Relaxed crystal structures

ErInO3 (P63cm), relaxed in r2SCAN+rVV10:
{"group": "P6_3cm", "cell": {"a": 6.216, "c": 12.17}, "sites": [["Er", "2a", 0, 0, 0], ["Er", "4b", "1/3", "2/3", 0.0366], ["In", "6c", 0.3333, 0, 0.2705], ["O", "2a", 0, 0, 0.3055], ["O", "4b", "1/3", "2/3", 0.2389], ["O", "6c", 0.3035, 0, 0.0982], ["O", "6c", 0.3655, 0, 0.4407]]}

In2Ti2O7 (C2/m), relaxed in r2SCAN+rVV10:
{"group": "C2/m", "cell": {"a": 6.489, "b": 9.017, "c": 5.193, "beta": 100.6}, "sites": [["In", "4g", 0, 0.311, 0], ["Ti", "4i", 0.2507, 0, 0.4007], ["O", "2c", 0, 0, 0.5], ["O", "4i", 0.4293, 0, 0.7281], ["O", "8j", 0.2332, 0.171, 0.2081]]}

In2Ti2O7 (Fd-3m), relaxed in r2SCAN+rVV10:
{"group": "Fd-3m", "origin": 2, "cell": {"a": 9.92}, "sites": [["Ti", "16c", 0, 0, 0], ["In", "16d", 0.5, 0.5, 0.5], ["O", "48f", 0.3335, 0.125, 0.125], ["O", "8b", 0.375, 0.375, 0.375]]}
